Relaxed structures from a DFT study of these cases:
- Ge in place of one Ir atom 0.6 Å below the Si-terminated IrSi(011) surface; axes b < a < c
- Ge in place of one Ir atom 0.8 Å below the Si-terminated IrSi(011) surface; axes b < a < c
- Ge in place of one Ir atom 3.5 Å below the Si-terminated IrSi(011) surface; axes b < a < c

They can include metastable forms, forms that only their symmetry keeps from distorting, and reference structures, such as a clean host or a free molecule. Many lattices were held, and may come from another functional. Learned potentials proposed many of the starting structures, and made any amorphous part.

A slab (1 Ge, 31 Ir and 32 Si atoms), relaxed in rev-vdW-DF2 with the first 20 atoms held:
64
Lattice="9.0045 0 0 -2.1388 8.7468 0 0 0 24.1" pbc="T T F"
Si 1.628 0.965 5.5
Si 7.384 2.563 5.5
Si 5.061 5.339 5.5
Si 1.812 6.936 5.5
Ir 3.87 0.513 6.288
Ir 8.356 0.492 6.288
Ir 2.784 4.865 6.288
Ir 7.303 4.887 6.288
Ir 0.675 2.987 6.55
Ir 5.194 3.008 6.55
Ir -0.377 7.381 6.55
Ir 4.108 7.36 6.55
Si 6.166 0.937 7.338
Si 2.918 2.535 7.338
Si 0.594 5.311 7.338
Si 6.351 6.908 7.338
Si 2.835 0.018 8.418
Si 8.591 1.615 8.418
Si 6.268 4.391 8.418
Si 3.02 5.989 8.418
Ir -0.484 3.938 9.196
Ir 4.009 3.909 9.238
Ir -1.564 8.299 9.248
Ir 2.945 8.309 9.196
Ir 1.88 2.044 9.47
Ir 6.42 2.053 9.457
Ir 0.86 6.425 9.468
Ir 5.326 6.422 9.469
Si 4.143 1.564 10.223
Si -1.405 5.959 10.219
Si 1.798 4.342 10.296
Si 5.226 8.734 10.3
Si 7.541 3.405 11.326
Si 4.228 5.073 11.325
Si 0.822 0.659 11.366
Si 1.976 7.796 11.351
Ir 5.202 2.989 12.07
Ir -0.318 7.316 12.157
Ir 4.185 7.339 12.227
Ir 3.142 1.074 12.335
Ir 0.719 2.951 12.273
Ir 6.541 5.469 12.3
Ir 7.629 1.086 12.446
Ir 2.084 5.436 12.428
Si 5.358 0.637 13.222
Si 3.054 3.383 13.165
Si -0.252 5.002 13.214
Si 6.483 7.746 13.162
Si 5.768 4.016 14.135
Si -0.007 8.489 14.291
Si -0.263 2.374 14.425
Si 3.201 6.612 14.361
Ir 2.151 2.12 14.936
Ir 0.917 6.252 14.987
Ir 5.436 6.204 15.101
Ir 8.86 0.068 15.24
Ir 6.482 1.927 15.181
Ir 4.379 0.051 15.28
Ir 7.817 4.438 15.473
Si 1.186 4.076 15.775
Si 4.232 2.373 15.919
Si -1.203 6.843 15.864
Si 4.451 8.281 15.888
Ge 5.604 4.338 16.825

A slab (1 Ge, 31 Ir and 32 Si atoms), relaxed in rev-vdW-DF2 with the first 20 atoms held:
64
Lattice="9.0045 0 0 -2.1388 8.7468 0 0 0 24.1" pbc="T T F"
Si 1.628 0.965 5.5
Si 7.384 2.563 5.5
Si 5.061 5.339 5.5
Si 1.812 6.936 5.5
Ir 3.87 0.513 6.288
Ir 8.356 0.492 6.288
Ir 2.784 4.865 6.288
Ir 7.303 4.887 6.288
Ir 0.675 2.987 6.55
Ir 5.194 3.008 6.55
Ir -0.377 7.381 6.55
Ir 4.108 7.36 6.55
Si 6.166 0.937 7.338
Si 2.918 2.535 7.338
Si 0.594 5.311 7.338
Si 6.351 6.908 7.338
Si 2.835 0.018 8.418
Si 8.591 1.615 8.418
Si 6.268 4.391 8.418
Si 3.02 5.989 8.418
Ir -0.484 3.926 9.243
Ir 4 3.913 9.239
Ir -1.568 8.292 9.24
Ir 2.954 8.307 9.194
Ir 1.888 2.037 9.475
Ir 6.416 2.06 9.472
Ir 0.848 6.418 9.457
Ir 5.327 6.408 9.457
Si 4.156 1.581 10.223
Si -1.431 5.949 10.235
Si 1.803 4.354 10.28
Si 5.233 8.724 10.251
Si 0.783 0.689 11.348
Si 4.228 5.058 11.34
Si 1.915 7.809 11.317
Si 7.493 3.454 11.366
Ir -0.376 7.346 12.069
Ir 4.129 7.358 12.13
Ir 0.696 2.974 12.22
Ir 5.19 3.013 12.162
Ir 3.115 1.08 12.295
Ir 7.581 1.111 12.364
Ir 2.036 5.465 12.428
Ir 6.51 5.503 12.356
Si 3.007 3.387 13.148
Si 6.44 7.791 13.141
Si 5.324 0.641 13.188
Si -0.24 5.067 13.256
Si 5.75 4.039 14.26
Si 3.207 6.699 14.271
Si 0.006 8.333 14.26
Si -0.279 2.319 14.376
Ir 2.139 2.021 14.87
Ir 6.453 1.888 15.113
Ir 8.893 0.015 15.246
Ir 1.027 6.221 15.209
Ir 5.387 6.2 15.219
Ir 4.342 0.043 15.257
Ir 7.868 4.412 15.358
Si 1.172 3.939 15.794
Si 4.449 8.325 15.848
Si 4.228 2.391 15.896
Si -1.22 6.753 15.899
Ge 3.769 4.894 16.524

A slab (1 Ge, 31 Ir and 32 Si atoms), relaxed in rev-vdW-DF2 with the first 20 atoms held:
64
Lattice="9.0045 0 0 -2.1388 8.7468 0 0 0 24.1" pbc="T T F"
Si 1.628 0.965 5.5
Si 7.384 2.563 5.5
Si 5.061 5.339 5.5
Si 1.812 6.936 5.5
Ir 3.87 0.513 6.288
Ir 8.356 0.492 6.288
Ir 2.784 4.865 6.288
Ir 7.303 4.887 6.288
Ir 0.675 2.987 6.55
Ir 5.194 3.008 6.55
Ir -0.377 7.381 6.55
Ir 4.108 7.36 6.55
Si 6.166 0.937 7.338
Si 2.918 2.535 7.338
Si 0.594 5.311 7.338
Si 6.351 6.908 7.338
Si 2.835 0.018 8.418
Si 8.591 1.615 8.418
Si 6.268 4.391 8.418
Si 3.02 5.989 8.418
Ir 4.001 3.907 9.229
Ir -1.563 8.274 9.231
Ir 2.949 8.301 9.24
Ir -0.497 3.93 9.25
Ir 1.888 2.021 9.439
Ir 5.315 6.406 9.428
Ir 6.401 2.062 9.46
Ir 0.837 6.416 9.493
Si 1.809 4.321 10.207
Si 5.257 8.733 10.222
Si 4.134 1.597 10.263
Si 7.538 5.96 10.285
Si 4.255 5.03 11.341
Si 1.859 7.834 11.331
Si 0.8 0.661 11.353
Si 7.45 3.464 11.362
Ir 4.136 7.376 12.027
Ir 0.708 3.007 12.076
Ir 5.204 2.99 12.207
Ir -0.37 7.354 12.192
Ir 7.604 1.115 12.326
Ir 2.001 5.526 12.315
Ir 3.11 1.107 12.371
Ir 6.525 5.482 12.446
Si 5.349 0.634 13.161
Si 2.972 3.44 13.202
Si -0.205 5.057 13.174
Si 6.399 7.796 13.206
Si 3.087 6.737 14.137
Si -0.239 2.37 14.264
Si 5.52 4.095 14.341
Si 0.05 8.384 14.31
Ir 6.472 1.926 14.98
Ir 2.092 1.99 15.051
Ir 5.41 6.376 15.142
Ir 7.857 4.538 15.239
Ir 2.185 8.742 15.247
Ir -0.01 0.087 15.295
Ir 3.26 4.553 15.397
Si 1.01 3.981 15.801
Si 4.544 8.481 15.837
Si 4.301 2.408 15.886
Si -1.4 6.717 15.973
Ge 2.976 6.673 16.759

A slab (1 Ge, 31 Ir and 32 Si atoms), relaxed in rev-vdW-DF2 with the first 20 atoms held:
64
Lattice="9.0045 0 0 -2.1388 8.7468 0 0 0 24.1" pbc="T T F"
Si 1.628 0.965 5.5
Si 7.384 2.563 5.5
Si 5.061 5.339 5.5
Si 1.812 6.936 5.5
Ir 3.87 0.513 6.288
Ir 8.356 0.492 6.288
Ir 2.784 4.865 6.288
Ir 7.303 4.887 6.288
Ir 0.675 2.987 6.55
Ir 5.194 3.008 6.55
Ir -0.377 7.381 6.55
Ir 4.108 7.36 6.55
Si 6.166 0.937 7.338
Si 2.918 2.535 7.338
Si 0.594 5.311 7.338
Si 6.351 6.908 7.338
Si 2.835 0.018 8.418
Si 8.591 1.615 8.418
Si 6.268 4.391 8.418
Si 3.02 5.989 8.418
Ir -0.489 3.937 9.185
Ir -1.559 8.285 9.247
Ir 2.946 8.31 9.218
Ir 4.004 3.927 9.256
Ir 6.419 2.054 9.44
Ir 1.892 2.047 9.46
Ir 0.859 6.421 9.461
Ir 5.32 6.418 9.481
Si 4.152 1.583 10.226
Si -1.415 5.944 10.216
Si 1.791 4.353 10.286
Si 5.234 8.74 10.307
Si 0.827 0.68 11.342
Si 7.55 3.418 11.333
Si 4.254 5.045 11.371
Si 1.985 7.785 11.355
Ir 5.257 2.946 12.111
Ir -0.309 7.329 12.09
Ir 0.76 2.976 12.187
Ir 3.128 1.106 12.345
Ir 6.566 5.449 12.314
Ir 4.191 7.332 12.266
Ir 7.684 1.076 12.445
Ir 2.054 5.486 12.465
Si 3.057 3.389 13.14
Si 6.51 7.73 13.129
Si 5.361 0.645 13.194
Si -0.216 5.048 13.184
Si 0.071 8.418 14.163
Si -0.235 2.432 14.344
Si 5.607 4.067 14.253
Si 2.974 6.772 14.418
Ir 5.43 6.402 14.929
Ir 6.49 1.876 15.029
Ir 8.971 0.104 15.202
Ir 2.025 1.988 15.173
Ir 3.289 4.511 15.187
Ir 7.846 4.56 15.276
Ir 4.265 0.08 15.352
Si 1.05 4.088 15.828
Si 4.45 8.363 15.84
Si 4.365 2.516 15.853
Si -1.476 6.719 16.043
Ge 2.142 0.032 16.841

A slab (1 Ge, 31 Ir and 32 Si atoms), relaxed in rev-vdW-DF2 with the first 20 atoms held:
64
Lattice="9.0045 0 0 -2.1388 8.7468 0 0 0 24.1" pbc="T T F"
Si 1.628 0.965 5.5
Si 7.384 2.563 5.5
Si 5.061 5.339 5.5
Si 1.812 6.936 5.5
Ir 3.87 0.513 6.288
Ir 8.356 0.492 6.288
Ir 2.784 4.865 6.288
Ir 7.303 4.887 6.288
Ir 0.675 2.987 6.55
Ir 5.194 3.008 6.55
Ir -0.377 7.381 6.55
Ir 4.108 7.36 6.55
Si 6.166 0.937 7.338
Si 2.918 2.535 7.338
Si 0.594 5.311 7.338
Si 6.351 6.908 7.338
Si 2.835 0.018 8.418
Si 8.591 1.615 8.418
Si 6.268 4.391 8.418
Si 3.02 5.989 8.418
Ir -0.491 3.926 9.246
Ir 3.995 3.915 9.237
Ir -1.559 8.274 9.243
Ir 2.951 8.304 9.231
Ir 5.325 6.4 9.44
Ir 1.892 2.026 9.451
Ir 6.401 2.065 9.461
Ir 0.837 6.419 9.473
Si 1.801 4.335 10.236
Si 5.254 8.734 10.228
Si 4.139 1.595 10.258
Si -1.452 5.947 10.259
Si 1.863 7.817 11.326
Si 0.791 0.674 11.351
Si 7.461 3.444 11.362
Si 4.248 5.012 11.354
Ir 4.125 7.368 12.018
Ir 0.709 3 12.11
Ir -0.38 7.344 12.128
Ir 5.215 2.977 12.229
Ir 7.616 1.095 12.35
Ir 3.1 1.106 12.364
Ir 2.022 5.503 12.355
Ir 6.507 5.479 12.394
Si 5.344 0.614 13.123
Si 2.976 3.43 13.214
Si -0.224 5.054 13.152
Si 6.383 7.755 13.211
Si 3.243 6.739 14.203
Si -0.033 8.42 14.233
Si -0.289 2.377 14.278
Si 5.528 4.107 14.368
Ir 6.418 1.885 14.965
Ir 2.056 1.986 15.051
Ir 7.85 4.57 15.232
Ir 5.482 6.361 15.187
Ir 2.14 8.728 15.212
Ir 8.963 0.084 15.274
Ir 3.199 4.579 15.34
Si 4.261 2.423 15.843
Si 4.459 8.391 15.814
Si 0.964 3.9 15.869
Si -1.319 6.76 16.083
Ge 1.537 6.598 16.388

A slab (1 Ge, 31 Ir and 32 Si atoms), relaxed in rev-vdW-DF2 with the first 20 atoms held:
64
Lattice="9.0045 0 0 -2.1388 8.7468 0 0 0 24.1" pbc="T T F"
Si 1.628 0.965 5.5
Si 7.384 2.563 5.5
Si 5.061 5.339 5.5
Si 1.812 6.936 5.5
Ir 3.87 0.513 6.288
Ir 8.356 0.492 6.288
Ir 2.784 4.865 6.288
Ir 7.303 4.887 6.288
Ir 0.675 2.987 6.55
Ir 5.194 3.008 6.55
Ir -0.377 7.381 6.55
Ir 4.108 7.36 6.55
Si 6.166 0.937 7.338
Si 2.918 2.535 7.338
Si 0.594 5.311 7.338
Si 6.351 6.908 7.338
Si 2.835 0.018 8.418
Si 8.591 1.615 8.418
Si 6.268 4.391 8.418
Si 3.02 5.989 8.418
Ir -0.491 3.922 9.202
Ir 4.011 3.937 9.225
Ir -1.568 8.28 9.177
Ir 2.915 8.324 9.218
Ir 1.91 2.035 9.49
Ir 6.446 2.033 9.48
Ir 0.832 6.406 9.469
Ir 5.313 6.422 9.456
Si 4.185 1.638 10.202
Si 1.802 4.327 10.32
Si -1.439 5.926 10.305
Si 5.235 8.696 10.297
Si 0.819 0.501 11.295
Si 2.183 7.504 11.294
Si 7.724 3.331 11.398
Si 4.432 4.921 11.375
Ir 5.333 2.765 12.227
Ir -0.084 7.373 12.244
Ir 0.996 2.758 12.332
Ir 7.762 1.002 12.423
Ir 4.328 7.207 12.35
Ge 3.027 1.052 12.528
Ir 6.786 5.337 12.478
Ir 2.166 5.362 12.453
Si 3.274 3.464 13.324
Si -0.034 4.87 13.325
Si 6.664 7.681 13.279
Si 5.642 0.522 13.417
Si 5.802 3.832 14.438
Si -0.053 2.169 14.468
Si 3.378 6.555 14.5
Si 0.183 8.135 14.544
Ir 2.324 1.795 14.928
Ir 5.716 6.17 15.107
Ir 1.147 6.052 15.243
Ir 6.728 1.686 15.265
Ir -0.98 4.22 15.406
Ir 2.407 8.628 15.407
Ir -2.009 8.665 15.397
Ir 3.577 4.309 15.467
Si 4.523 2.214 15.977
Si 1.293 3.752 15.964
Si -1.075 6.549 16.015
Si 4.701 8.14 15.99
